Relaxed structures: Pnma BaCu2S2(001) on R-3 CaMgC2O6(10-14)

2 cells of BaCu2S2(001) on 2 of CaMgC2O6(10-14), with [010] along [20-2-1]; the film is strained by +4.5% and −4.5% in the plane and +0.2% along its normal. The learned potential PET-MAD placed the film on the substrate, for up to three pairs of terminations. DFT then relaxed up to 6 Å on each side of the interface, with the rest of the substrate held and the rest of the film rigid, and the same atoms of each slab alone.

The interface (20 Ba, 28 C, 14 Ca, 40 Cu, 14 Mg, 84 O and 40 S atoms), relaxed in r2SCAN+rVV10:
240
Lattice="0 7.6422 0 -9.5983 0 0 0 0 60.48" pbc="T T F"
O -7.64 5.859 7.5
O -2.841 5.859 7.5
O -6.27 2.175 7.64
O -1.471 2.175 7.64
C -7.12 6.805 8.147
C -2.32 6.805 8.147
O -8.378 2.719 8.165
O -3.578 2.719 8.165
O -5.824 6.944 8.18
O -1.025 6.944 8.18
C -7.098 2.836 8.33
C -2.299 2.836 8.33
Ca -9.563 4.792 8.289
Ca -4.763 4.792 8.289
Mg -9.564 1.049 8.408
Mg -4.765 1.049 8.408
O -7.848 7.634 8.841
O -3.049 7.634 8.841
O -6.664 3.701 9.197
O -1.865 3.701 9.197
O -5.286 1.306 10.336
O -0.487 1.306 10.336
O -8.831 5.148 10.49
O -4.031 5.148 10.49
Ca -7.224 0.209 11.131
Ca -2.425 0.209 11.131
C -9.58 2.209 11.102
C -4.781 2.209 11.102
Mg -7.189 4.046 11.139
Mg -2.389 4.046 11.139
O -6.07 5.79 11.103
O -1.271 5.79 11.103
O -8.307 2.314 11.191
O -3.508 2.314 11.191
C -9.595 5.873 11.226
C -4.796 5.873 11.226
O -5.546 2.958 11.802
O -0.747 2.958 11.802
O -9.08 6.713 12.045
O -4.281 6.713 12.045
O -7.71 4.35 13.131
O -2.91 4.35 13.131
O -6.429 0.499 13.38
O -1.63 0.499 13.38
C -7.199 5.221 13.934
C -2.4 5.221 13.934
O -8.479 1.141 13.989
O -3.68 1.141 13.989
Ca -4.799 3.229 14.019
Ca 0 3.229 14.019
O -5.918 5.318 14.049
O -1.119 5.318 14.049
Mg -4.799 7.05 14.019
Mg 0 7.05 14.019
C -7.199 1.238 14.105
C -2.4 1.238 14.105
O -7.969 5.959 14.659
O -3.17 5.959 14.659
O -6.688 2.108 14.907
O -1.889 2.108 14.907
O -5.31 7.364 15.993
O -0.511 7.364 15.993
O -8.828 3.513 16.242
O -4.029 3.513 16.242
C -4.799 0.592 16.796
C 0 0.592 16.796
O -8.318 0.689 16.911
O -3.518 0.689 16.911
Mg -7.199 2.422 16.881
Mg -2.4 2.422 16.881
O -6.08 4.155 16.851
O -1.281 4.155 16.851
Ca -7.199 6.243 16.881
Ca -2.4 6.243 16.881
C -4.799 4.251 16.967
C 0 4.251 16.967
O -5.569 1.331 17.521
O -0.77 1.331 17.521
O -9.088 5.122 17.769
O -4.288 5.122 17.769
O -7.71 2.736 18.855
O -2.91 2.736 18.855
O -6.429 6.527 19.104
O -1.63 6.527 19.104
Ca -4.799 1.615 19.743
Ca 0 1.615 19.743
C -7.199 3.606 19.658
C -2.4 3.606 19.658
Mg -4.799 5.436 19.743
Mg 0 5.436 19.743
O -8.479 7.168 19.713
O -3.68 7.168 19.713
O -5.918 3.703 19.774
O -1.119 3.703 19.774
C -7.199 7.265 19.829
C -2.4 7.265 19.829
O -7.969 4.344 20.383
O -3.17 4.344 20.383
O -6.688 0.493 20.631
O -1.889 0.493 20.631
O -5.327 5.729 21.708
O -0.494 5.79 21.749
O -4.049 1.922 21.94
O -8.813 1.922 22
C -4.789 6.578 22.495
Mg -7.189 0.805 22.614
Mg -2.407 0.782 22.618
O -6.08 2.547 22.612
O -1.285 2.513 22.56
Ca -7.257 4.63 22.634
Ca -2.324 4.607 22.571
C -9.578 6.652 22.561
O -3.514 6.656 22.614
C -0.013 2.631 22.721
C -4.803 2.67 22.652
O -8.3 6.733 22.654
O -5.54 7.341 23.207
O -0.734 7.381 23.291
O -4.285 3.581 23.397
O -9.14 3.493 23.548
O -3.095 1.217 24.499
O -7.463 0.983 24.67
O -6.499 4.905 24.87
O -1.785 4.89 24.852
C -2.567 2.046 25.322
Mg -4.845 3.859 25.307
Ca -5.028 0.035 25.393
C -7.195 1.968 25.482
O -1.295 2.105 25.493
O -8.526 5.597 25.457
C -2.505 5.764 25.459
Ca -9.508 0.14 25.64
Mg -0.068 3.852 25.608
C -7.254 5.642 25.636
O -3.795 5.595 25.587
O -5.941 2.196 25.739
O -2 6.806 25.982
O -8.121 2.592 26.059
O -3.334 2.783 26.052
O -6.715 6.42 26.494
S -0.098 4.245 28.244
S -9.596 0.37 28.377
Ba -2.373 2.247 28.468
Ba -2.508 6.091 28.521
Ba -7.394 6.129 29.439
Ba -7.444 2.333 29.469
S -4.764 0.398 29.741
S -4.753 4.202 29.775
Cu -0.531 0.377 30.628
Cu -0.562 4.219 30.551
Cu -4.209 2.302 31.099
Cu -4.257 6.13 31.13
S -1.686 2.307 31.3
S -1.7 6.122 31.306
S -8.083 0.405 31.874
S -8.121 4.224 31.854
Cu -5.706 0.41 31.966
Cu -5.729 4.205 31.962
Cu -9.225 2.305 32.619
Cu -9.227 6.144 32.602
S -5.126 2.309 33.31
S -5.136 6.128 33.317
Ba -2.524 0.4 33.471
Ba -2.522 4.217 33.469
Ba -7.285 0.397 34.833
Ba -7.285 4.218 34.833
S -0.312 2.309 34.964
S -0.312 6.13 34.964
Cu -4.429 2.323 35.574
Cu -4.429 6.144 35.574
S -3.403 0.403 36.339
Cu -0.966 0.376 36.256
S -3.403 4.224 36.339
Cu -0.966 4.197 36.256
S -6.508 2.286 37.089
S -6.508 6.107 37.089
Cu -8.95 2.309 37.171
Cu -8.95 6.131 37.171
Cu -5.484 0.365 37.856
Cu -5.484 4.186 37.856
S -0.002 0.382 38.462
S -0.002 4.203 38.462
Ba -2.63 2.291 38.597
Ba -2.63 6.112 38.597
Ba -7.429 2.295 40.004
Ba -7.429 6.116 40.004
S -4.804 0.383 40.14
S -4.804 4.204 40.14
Cu -0.682 0.365 40.746
Cu -0.682 4.186 40.746
Cu -4.149 2.312 41.43
Cu -4.149 6.133 41.43
S -1.708 2.285 41.512
S -1.708 6.106 41.512
S -8.204 0.408 42.262
Cu -5.766 0.373 42.345
S -8.204 4.229 42.262
Cu -5.766 4.195 42.345
Cu -9.231 2.33 43.029
Cu -9.231 6.151 43.029
S -5.11 2.305 43.637
S -5.11 6.126 43.637
Ba -2.486 0.4 43.768
Ba -2.486 4.221 43.768
Ba -7.285 0.397 45.179
Ba -7.285 4.218 45.179
S -0.312 2.309 45.31
S -0.312 6.13 45.31
Cu -4.429 2.323 45.92
Cu -4.429 6.144 45.92
Cu -0.966 0.376 46.602
Cu -0.966 4.197 46.602
S -3.403 0.403 46.685
S -3.403 4.224 46.685
S -6.508 2.286 47.435
S -6.508 6.107 47.435
Cu -8.95 2.309 47.517
Cu -8.95 6.131 47.517
Cu -5.484 0.365 48.202
Cu -5.484 4.186 48.202
S -0.012 0.397 48.733
S -0.012 4.218 48.733
Ba -2.498 2.308 48.984
Ba -2.498 6.129 48.984
Ba -7.622 2.301 50.284
Ba -7.622 6.122 50.284
S -4.855 0.381 50.487
S -4.855 4.202 50.487
Cu -4.251 2.289 51.567
Cu -4.251 6.11 51.567
Cu -1.065 0.394 52.122
Cu -1.065 4.215 52.122
S -2.057 2.304 52.198
S -2.057 6.126 52.198
Cu -6.088 0.393 52.294
Cu -6.088 4.215 52.294
Cu -9.342 2.306 52.914
Cu -9.342 6.127 52.914
S -8.151 0.395 52.973
S -8.151 4.216 52.973

The strained slab of Pnma BaCu2S2(001) alone (20 Ba, 40 Cu and 40 S atoms), relaxed in r2SCAN+rVV10:
100
Lattice="0 7.6422 0 -9.5983 0 0 0 0 38.4" pbc="T T F"
S -9.566 0.429 6.877
S -9.566 4.25 6.877
Ba -2.282 2.339 6.993
Ba -2.282 6.16 6.994
Ba -7.404 2.339 8.112
Ba -7.404 6.16 8.112
S -4.699 0.428 8.3
S -4.699 4.25 8.3
Cu -0.502 0.43 9.12
Cu -0.502 4.25 9.12
Cu -4.163 2.339 9.623
Cu -4.162 6.16 9.623
S -1.665 2.34 9.821
S -1.665 6.161 9.822
S -8.073 0.429 10.456
Cu -5.644 0.428 10.515
S -8.073 4.25 10.456
Cu -5.644 4.249 10.516
Cu -9.206 2.339 11.182
Cu -9.207 6.16 11.182
S -5.075 2.339 11.856
S -5.075 6.16 11.856
Ba -2.478 0.43 12.01
Ba -2.478 4.251 12.01
Ba -7.232 0.425 13.383
Ba -7.232 4.246 13.383
S -0.259 2.337 13.515
S -0.259 6.158 13.515
Cu -4.376 2.351 14.124
Cu -4.376 6.172 14.124
Cu -0.913 0.404 14.806
Cu -0.913 4.225 14.806
S -3.35 0.431 14.889
S -3.35 4.252 14.889
S -6.455 2.314 15.639
S -6.455 6.135 15.639
Cu -8.897 2.337 15.721
Cu -8.897 6.158 15.721
Cu -5.431 0.393 16.406
Cu -5.431 4.214 16.406
S -9.548 0.41 17.012
S -9.548 4.231 17.012
Ba -2.577 2.319 17.148
Ba -2.577 6.14 17.148
Ba -7.376 2.323 18.555
Ba -7.376 6.144 18.555
S -4.751 0.411 18.691
S -4.751 4.232 18.691
Cu -0.63 0.393 19.297
Cu -0.63 4.214 19.297
Cu -4.097 2.34 19.981
Cu -4.097 6.161 19.981
S -1.655 2.313 20.063
S -1.655 6.134 20.063
S -8.152 0.435 20.812
S -8.152 4.257 20.812
Cu -5.713 0.401 20.896
Cu -5.713 4.222 20.896
Cu -9.178 2.358 21.58
Cu -9.178 6.179 21.58
S -5.057 2.333 22.188
S -5.057 6.154 22.188
Ba -2.433 0.428 22.319
Ba -2.433 4.249 22.319
Ba -7.232 0.425 23.73
Ba -7.232 4.246 23.73
S -0.259 2.337 23.861
S -0.259 6.158 23.861
Cu -4.376 2.351 24.471
Cu -4.376 6.172 24.471
S -3.35 0.431 25.236
Cu -0.913 0.404 25.152
Cu -0.913 4.225 25.152
S -3.35 4.252 25.236
S -6.455 2.314 25.985
S -6.455 6.135 25.985
Cu -8.897 2.337 26.068
Cu -8.897 6.158 26.068
Cu -5.431 0.393 26.753
Cu -5.431 4.214 26.753
S -9.558 0.424 27.283
S -9.558 4.245 27.283
Ba -2.445 2.336 27.535
Ba -2.445 6.157 27.535
Ba -7.569 2.329 28.834
Ba -7.569 6.15 28.834
S -4.802 0.409 29.038
S -4.802 4.23 29.038
Cu -4.198 2.317 30.117
Cu -4.198 6.138 30.117
Cu -1.013 0.422 30.672
S -2.005 2.332 30.748
Cu -1.013 4.243 30.672
S -2.005 6.153 30.748
Cu -6.035 0.421 30.844
Cu -6.035 4.242 30.844
S -8.098 0.423 31.524
Cu -9.289 2.333 31.465
S -8.098 4.244 31.524
Cu -9.289 6.155 31.465

The interface (20 Ba, 28 C, 14 Ca, 40 Cu, 14 Mg, 84 O and 40 S atoms), relaxed in r2SCAN+rVV10:
240
Lattice="0 7.6422 0 -9.5983 0 0 0 0 60.48" pbc="T T F"
O -7.64 5.859 7.67
O -2.841 5.859 7.67
O -6.27 2.175 7.81
O -1.471 2.175 7.81
O -8.378 2.719 8.335
O -3.578 2.719 8.335
C -7.12 6.805 8.316
C -2.32 6.805 8.316
O -5.824 6.944 8.349
O -1.025 6.944 8.349
C -7.098 2.836 8.5
C -2.299 2.836 8.5
Ca -9.563 4.792 8.459
Ca -4.763 4.792 8.459
Mg -9.564 1.049 8.578
Mg -4.765 1.049 8.578
O -7.848 7.634 9.011
O -3.049 7.634 9.011
O -6.664 3.701 9.367
O -1.865 3.701 9.367
O -5.286 1.306 10.506
O -0.487 1.306 10.506
O -8.831 5.148 10.66
O -4.031 5.148 10.66
Ca -7.224 0.209 11.301
Ca -2.425 0.209 11.301
C -9.58 2.209 11.272
C -4.781 2.209 11.272
Mg -7.189 4.046 11.309
Mg -2.389 4.046 11.309
O -6.07 5.79 11.273
O -1.271 5.79 11.273
O -8.307 2.314 11.361
O -3.508 2.314 11.361
C -9.595 5.873 11.396
C -4.796 5.873 11.396
O -5.546 2.958 11.972
O -0.747 2.958 11.972
O -9.08 6.713 12.215
O -4.281 6.713 12.215
O -7.71 4.35 13.301
O -2.91 4.35 13.301
O -6.429 0.499 13.55
O -1.63 0.499 13.55
C -7.199 5.221 14.104
C -2.4 5.221 14.104
O -8.479 1.141 14.159
O -3.68 1.141 14.159
Ca -4.799 3.229 14.189
Ca 0 3.229 14.189
O -5.918 5.318 14.219
O -1.119 5.318 14.219
Mg -4.799 7.05 14.189
Mg 0 7.05 14.189
C -7.199 1.238 14.275
C -2.4 1.238 14.275
O -7.969 5.959 14.828
O -3.17 5.959 14.828
O -6.688 2.108 15.077
O -1.889 2.108 15.077
O -5.31 7.364 16.163
O -0.511 7.364 16.163
O -8.828 3.513 16.412
O -4.029 3.513 16.412
C -4.799 0.592 16.966
C 0 0.592 16.966
O -6.08 4.155 17.021
O -1.281 4.155 17.021
O -8.318 0.689 17.081
O -3.518 0.689 17.081
Mg -7.199 2.422 17.051
Mg -2.4 2.422 17.051
C -4.799 4.251 17.137
C 0 4.251 17.137
Ca -7.199 6.243 17.051
Ca -2.4 6.243 17.051
O -5.569 1.331 17.691
O -0.77 1.331 17.691
O -9.088 5.122 17.939
O -4.288 5.122 17.939
O -7.71 2.736 19.025
O -2.91 2.736 19.025
O -6.429 6.527 19.274
O -1.63 6.527 19.274
C -7.199 3.606 19.828
C -2.4 3.606 19.828
Ca -4.799 1.615 19.913
Ca 0 1.615 19.913
O -5.918 3.703 19.943
O -1.119 3.703 19.943
Mg -4.799 5.436 19.913
Mg 0 5.436 19.913
O -8.479 7.168 19.883
O -3.68 7.168 19.883
C -7.199 7.265 19.999
C -2.4 7.265 19.999
O -7.969 4.344 20.553
O -3.17 4.344 20.553
O -6.688 0.493 20.801
O -1.889 0.493 20.801
O -5.311 5.776 21.89
O -0.531 5.793 21.921
O -8.849 1.87 22.095
O -4.005 1.957 22.166
O -6.076 2.552 22.714
C -9.591 6.62 22.747
C -4.784 6.615 22.71
Mg -7.183 0.801 22.756
Mg -2.397 0.765 22.806
O -1.283 2.498 22.766
C -0.005 2.612 22.81
Ca -7.152 4.643 22.799
Ca -2.403 4.592 22.751
O -8.309 6.691 22.839
O -3.506 6.677 22.82
C -4.808 2.679 22.864
O -5.537 7.354 23.439
O -0.728 7.346 23.507
O -9.091 3.523 23.56
O -4.354 3.579 23.667
O -7.713 1.21 24.638
O -2.984 1.104 24.749
O -1.781 4.813 25.025
O -6.555 4.949 25.12
C -7.314 2.061 25.532
Mg -0.062 3.74 25.463
C -2.533 1.974 25.563
O -8.671 5.453 25.642
Ca -5.018 0.116 25.732
O -6.048 2.216 25.699
Mg -4.915 3.902 25.71
C -7.408 5.721 25.713
C -2.408 5.699 25.716
Ca -9.395 0.07 25.756
O -1.261 2.061 25.818
O -3.701 5.657 25.808
O -8.179 2.645 26.249
O -3.336 2.725 26.22
O -7.052 6.793 26.284
O -1.77 6.602 26.358
S -5.163 4.225 28.636
S -5.115 0.441 28.689
Ba -2.715 2.348 28.727
Ba -2.824 6.14 28.755
Cu -6.23 6.155 29.003
Cu -6.247 2.331 29.105
S -8.376 6.17 29.606
Cu -9.452 0.418 29.793
S -8.384 2.339 29.752
Cu -9.441 4.275 29.807
S -1.846 0.415 30.836
S -1.841 4.236 30.84
Cu -4.401 0.436 30.911
Cu -4.455 4.223 30.888
Cu -0.691 2.329 31.579
Cu -0.739 6.154 31.583
Ba -7.376 0.417 32.198
S -4.833 2.334 32.194
Ba -7.384 4.254 32.203
S -4.828 6.151 32.178
Ba -2.654 0.431 33.68
Ba -2.654 4.252 33.68
S -0.029 2.34 33.812
S -0.029 6.161 33.812
Cu -5.511 2.325 34.422
Cu -5.511 6.147 34.422
Cu -8.974 0.451 35.103
Cu -8.974 4.273 35.103
S -6.536 0.425 35.186
S -6.536 4.246 35.186
S -3.432 2.363 35.936
S -3.432 6.184 35.936
Cu -0.989 2.339 36.018
Cu -0.989 6.16 36.018
Cu -4.456 0.463 36.703
Cu -4.456 4.284 36.703
S -0.339 0.446 37.309
S -0.339 4.267 37.309
Ba -7.309 2.358 37.445
Ba -7.309 6.179 37.445
Ba -2.511 2.353 38.852
Ba -2.511 6.175 38.852
S -5.136 0.445 38.988
S -5.136 4.266 38.988
Cu -9.257 0.463 39.594
Cu -9.257 4.284 39.594
Cu -5.79 2.337 40.278
Cu -5.79 6.158 40.278
S -8.231 2.364 40.36
S -8.231 6.185 40.36
S -1.735 0.42 41.11
S -1.735 4.241 41.11
Cu -4.174 0.454 41.193
Cu -4.174 4.275 41.193
Cu -0.709 2.319 41.877
Cu -0.709 6.14 41.877
S -4.829 2.344 42.485
S -4.829 6.165 42.485
Ba -7.454 0.428 42.616
Ba -7.454 4.249 42.616
Ba -2.654 0.431 44.027
Ba -2.654 4.252 44.027
S -0.029 2.34 44.158
S -0.029 6.161 44.158
Cu -5.511 2.325 44.768
Cu -5.511 6.147 44.768
Cu -8.974 0.451 45.45
Cu -8.974 4.273 45.45
S -6.536 0.425 45.533
S -6.536 4.246 45.533
S -3.432 2.363 46.283
S -3.432 6.184 46.283
Cu -0.989 2.339 46.365
Cu -0.989 6.16 46.365
Cu -4.456 0.463 47.05
Cu -4.456 4.284 47.05
S -0.339 0.446 47.656
S -0.339 4.267 47.656
Ba -7.309 2.358 47.791
Ba -7.309 6.179 47.791
Ba -2.593 2.36 49.234
Ba -2.593 6.181 49.234
S -5.153 0.451 49.255
S -5.153 4.272 49.255
Cu -9.249 0.455 49.889
Cu -9.249 4.276 49.889
Cu -5.552 2.363 50.543
Cu -5.552 6.184 50.543
S -8.131 2.366 50.675
S -8.131 6.187 50.675
Cu -0.562 2.355 51.641
Cu -0.562 6.176 51.641
S -1.664 0.446 51.717
S -1.664 4.268 51.717
Cu -3.814 0.452 52.298
Cu -3.814 4.273 52.298
S -4.896 2.364 52.748
S -4.896 6.185 52.748
Ba -7.181 0.453 52.781
Ba -7.181 4.274 52.781

The strained slab of Pnma BaCu2S2(001) alone (20 Ba, 40 Cu and 40 S atoms), relaxed in r2SCAN+rVV10:
100
Lattice="0 7.6422 0 -9.5983 0 0 0 0 38.4" pbc="T T F"
Ba -2.802 2.364 7.149
Ba -2.802 6.185 7.149
S -5.094 0.452 7.19
S -5.094 4.273 7.19
Cu -6.159 2.363 7.647
Cu -6.159 6.184 7.645
S -8.327 2.363 8.196
S -8.326 6.184 8.195
Cu -9.408 0.451 8.316
Cu -9.408 4.273 8.316
S -1.847 0.454 9.253
S -1.847 4.275 9.253
Cu -4.406 0.457 9.381
Cu -4.407 4.278 9.381
Cu -0.678 2.364 10.021
Cu -0.679 6.186 10.022
Ba -7.345 0.453 10.682
S -4.795 2.366 10.679
Ba -7.345 4.275 10.682
S -4.795 6.188 10.679
Ba -2.637 0.46 12.144
Ba -2.637 4.282 12.144
S -0.012 2.369 12.276
S -0.012 6.19 12.276
Cu -5.493 2.355 12.886
Cu -5.493 6.176 12.886
Cu -8.956 0.481 13.567
Cu -8.956 4.302 13.567
S -6.519 0.454 13.65
S -6.519 4.275 13.65
S -3.414 2.392 14.4
S -3.414 6.213 14.4
Cu -0.972 2.369 14.482
Cu -0.972 6.19 14.482
Cu -4.439 0.492 15.168
Cu -4.439 4.313 15.168
S -0.322 0.475 15.773
S -0.322 4.296 15.773
Ba -7.292 2.387 15.909
Ba -7.292 6.208 15.909
Ba -2.493 2.383 17.316
Ba -2.493 6.204 17.316
S -5.118 0.474 17.452
S -5.118 4.295 17.452
Cu -9.24 0.492 18.058
Cu -9.24 4.314 18.058
Cu -5.773 2.366 18.742
Cu -5.773 6.187 18.742
S -8.214 2.393 18.824
S -8.214 6.214 18.824
S -1.718 0.45 19.574
S -1.718 4.271 19.574
Cu -4.156 0.484 19.657
Cu -4.156 4.305 19.657
Cu -0.691 2.348 20.341
Cu -0.691 6.17 20.341
S -4.812 2.374 20.949
S -4.812 6.195 20.949
Ba -7.436 0.457 21.08
Ba -7.436 4.278 21.08
Ba -2.637 0.46 22.491
Ba -2.637 4.282 22.491
S -0.012 2.369 22.622
S -0.012 6.19 22.622
Cu -5.493 2.355 23.232
Cu -5.493 6.176 23.232
Cu -8.956 0.481 23.914
Cu -8.956 4.302 23.914
S -6.519 0.454 23.997
S -6.519 4.275 23.997
S -3.414 2.392 24.747
S -3.414 6.213 24.747
Cu -0.972 2.369 24.829
Cu -0.972 6.19 24.829
Cu -4.439 0.492 25.514
Cu -4.439 4.313 25.514
S -0.322 0.475 26.12
S -0.322 4.296 26.12
Ba -7.292 2.387 26.255
Ba -7.292 6.208 26.255
S -5.136 0.48 27.719
Ba -2.576 2.389 27.698
S -5.136 4.301 27.719
Ba -2.576 6.21 27.698
Cu -9.232 0.484 28.353
Cu -9.232 4.305 28.353
Cu -5.535 2.392 29.007
Cu -5.535 6.213 29.007
S -8.114 2.395 29.139
S -8.114 6.217 29.139
Cu -0.544 2.384 30.105
Cu -0.544 6.205 30.105
S -1.647 0.476 30.181
S -1.647 4.297 30.181
Cu -3.797 0.482 30.762
Cu -3.797 4.303 30.762
Ba -7.163 0.483 31.245
S -4.879 2.393 31.212
Ba -7.163 4.304 31.245
S -4.879 6.215 31.212

The interface (20 Ba, 28 C, 14 Ca, 40 Cu, 14 Mg, 84 O and 40 S atoms), relaxed in r2SCAN+rVV10:
240
Lattice="0 7.6422 0 -9.5983 0 0 0 0 60.48" pbc="T T F"
O -7.64 5.859 7.781
O -2.841 5.859 7.781
O -6.27 2.175 7.921
O -1.471 2.175 7.921
O -8.378 2.719 8.447
O -3.578 2.719 8.447
C -7.12 6.805 8.428
C -2.32 6.805 8.428
O -5.824 6.944 8.461
O -1.025 6.944 8.461
C -7.098 2.836 8.611
C -2.299 2.836 8.611
Ca -9.563 4.792 8.571
Ca -4.763 4.792 8.571
Mg -9.564 1.049 8.689
Mg -4.765 1.049 8.689
O -7.848 7.634 9.122
O -3.049 7.634 9.122
O -6.664 3.701 9.478
O -1.865 3.701 9.478
O -5.286 1.306 10.617
O -0.487 1.306 10.617
O -8.831 5.148 10.771
O -4.031 5.148 10.771
Ca -7.224 0.209 11.412
Ca -2.425 0.209 11.412
C -9.58 2.209 11.383
C -4.781 2.209 11.383
Mg -7.189 4.046 11.421
Mg -2.389 4.046 11.421
O -6.07 5.79 11.384
O -1.271 5.79 11.384
O -8.307 2.314 11.472
O -3.508 2.314 11.472
C -9.595 5.873 11.507
C -4.796 5.873 11.507
O -5.546 2.958 12.083
O -0.747 2.958 12.083
O -9.08 6.713 12.326
O -4.281 6.713 12.326
O -7.71 4.35 13.412
O -2.91 4.35 13.412
O -6.429 0.499 13.661
O -1.63 0.499 13.661
C -7.199 5.221 14.215
C -2.4 5.221 14.215
O -8.479 1.141 14.27
O -3.68 1.141 14.27
Ca -4.799 3.229 14.3
Ca 0 3.229 14.3
O -5.918 5.318 14.331
O -1.119 5.318 14.331
Mg -4.799 7.05 14.3
Mg 0 7.05 14.3
C -7.199 1.238 14.386
C -2.4 1.238 14.386
O -7.969 5.959 14.94
O -3.17 5.959 14.94
O -6.688 2.108 15.189
O -1.889 2.108 15.189
O -5.31 7.364 16.274
O -0.511 7.364 16.274
O -8.828 3.513 16.523
O -4.029 3.513 16.523
C -4.799 0.592 17.077
C 0 0.592 17.077
O -6.08 4.155 17.132
O -1.281 4.155 17.132
O -8.318 0.689 17.193
O -3.518 0.689 17.193
Mg -7.199 2.422 17.162
Mg -2.4 2.422 17.162
C -4.799 4.251 17.248
C 0 4.251 17.248
Ca -7.199 6.243 17.162
Ca -2.4 6.243 17.162
O -5.569 1.331 17.802
O -0.77 1.331 17.802
O -9.088 5.122 18.051
O -4.288 5.122 18.051
O -7.71 2.736 19.136
O -2.91 2.736 19.136
O -6.429 6.527 19.385
O -1.63 6.527 19.385
C -7.199 3.606 19.939
C -2.4 3.606 19.939
Ca -4.799 1.615 20.024
Ca 0 1.615 20.024
Mg -4.799 5.436 20.024
Mg 0 5.436 20.024
O -8.479 7.168 19.994
O -3.68 7.168 19.994
O -5.918 3.703 20.055
O -1.119 3.703 20.055
C -7.199 7.265 20.11
C -2.4 7.265 20.11
O -7.969 4.344 20.664
O -3.17 4.344 20.664
O -6.688 0.493 20.913
O -1.889 0.493 20.913
O -5.346 5.799 22.021
O -0.488 5.752 22.006
O -4.074 1.88 22.201
O -8.825 1.873 22.282
O -6.112 2.499 22.846
O -1.26 2.578 22.842
C -4.8 6.63 22.843
C 0 6.616 22.817
Mg -7.18 0.767 22.941
Mg -2.417 0.826 22.859
C -4.837 2.63 22.899
Ca -7.177 4.627 22.915
Ca -2.395 4.649 22.854
O -3.518 6.724 22.876
C -9.582 2.638 22.985
O -8.324 6.691 22.998
O -0.785 7.37 23.494
O -4.345 3.564 23.627
O -5.529 7.326 23.642
O -9.063 3.495 23.797
O -2.984 1.218 24.767
O -7.685 1.137 24.96
O -1.605 4.943 25.065
O -6.467 4.895 25.269
C -2.431 2.084 25.549
O -3.745 5.489 25.469
Mg -4.792 3.786 25.568
C -2.486 5.694 25.63
O -1.143 2.071 25.683
Ca -0.06 7.639 25.689
C -7.148 1.972 25.77
Mg -0.019 3.797 25.776
O -5.871 2.063 25.878
O -8.479 5.579 25.899
C -7.206 5.667 25.982
Ca -4.598 7.632 25.955
O -3.142 2.898 26.205
O -2.138 6.711 26.316
O -7.92 2.708 26.503
O -6.654 6.553 26.76
Cu -1.591 5.805 28.269
Cu -1.626 1.911 28.375
Cu -7.687 3.383 28.398
S -0.421 3.821 28.36
Cu -7.543 7.322 28.438
S -0.231 7.637 28.483
S -3.782 1.139 28.739
Cu -3.635 3.286 28.891
S -3.72 5.429 29.009
Cu -5.883 1.811 29.349
Cu -5.944 5.624 29.447
Cu -2.475 7.38 29.967
S -6.665 3.667 30.428
S -6.62 7.518 30.56
Ba -9.212 5.565 30.72
Ba -9.217 1.823 30.759
Ba -4.283 1.731 32.013
Ba -4.299 5.511 32.069
S -1.768 7.453 32.204
S -1.76 3.637 32.321
Cu -7.173 3.613 32.931
Cu -7.182 7.436 32.88
Cu -1.115 1.729 33.518
Cu -1.115 5.55 33.518
S -8.272 1.701 33.6
S -8.272 5.522 33.6
S -5.17 3.645 34.35
Cu -2.731 3.611 34.434
Cu -2.731 7.432 34.434
S -5.17 7.466 34.35
Cu -6.196 1.746 35.117
Cu -6.196 5.567 35.117
S -2.075 1.721 35.726
S -2.075 5.542 35.726
Ba -9.05 3.637 35.857
Ba -9.05 7.458 35.857
Ba -4.251 3.634 37.268
Ba -4.251 7.455 37.268
S -6.875 1.726 37.399
S -6.875 5.547 37.399
Cu -1.394 1.74 38.009
Cu -1.394 5.561 38.009
Cu -7.53 3.614 38.69
Cu -7.53 7.435 38.69
S -0.369 3.64 38.773
S -0.369 7.462 38.773
S -3.473 1.702 39.523
S -3.473 5.524 39.523
Cu -5.916 1.726 39.605
Cu -5.916 5.547 39.605
Cu -2.449 3.603 40.291
Cu -2.449 7.424 40.291
S -6.566 3.619 40.896
S -6.566 7.44 40.896
Ba -9.194 1.707 41.032
Ba -9.194 5.528 41.032
Ba -4.394 1.712 42.439
Ba -4.394 5.533 42.439
S -1.769 3.621 42.575
S -1.769 7.442 42.575
Cu -7.246 3.602 43.181
Cu -7.246 7.423 43.181
S -8.272 1.701 43.947
Cu -1.115 1.729 43.865
S -8.272 5.522 43.947
Cu -1.115 5.55 43.865
S -5.17 3.645 44.697
S -5.17 7.466 44.697
Cu -2.731 3.611 44.78
Cu -2.731 7.432 44.78
Cu -6.196 1.746 45.464
Cu -6.196 5.567 45.464
S -2.075 1.721 46.072
S -2.075 5.542 46.072
Ba -9.05 3.637 46.203
Ba -9.05 7.458 46.203
Ba -4.299 3.64 47.573
Ba -4.299 7.461 47.573
S -6.896 1.729 47.728
S -6.896 5.55 47.728
Cu -1.373 1.726 48.345
Cu -1.373 5.547 48.345
Cu -7.487 3.636 49.047
Cu -7.487 7.457 49.047
S -0.323 3.637 49.136
S -0.323 7.458 49.136
S -3.508 1.73 49.761
S -3.508 5.551 49.761
Cu -5.941 1.727 49.965
Cu -5.941 5.548 49.965
Cu -2.368 3.641 50.485
Cu -2.368 7.462 50.485
S -6.569 3.639 51.271
S -6.569 7.46 51.271
Ba -9.248 1.728 51.474
Ba -9.248 5.549 51.474
Ba -4.133 1.727 52.593
Ba -4.133 5.548 52.593
S -1.81 3.641 52.71
S -1.81 7.462 52.71
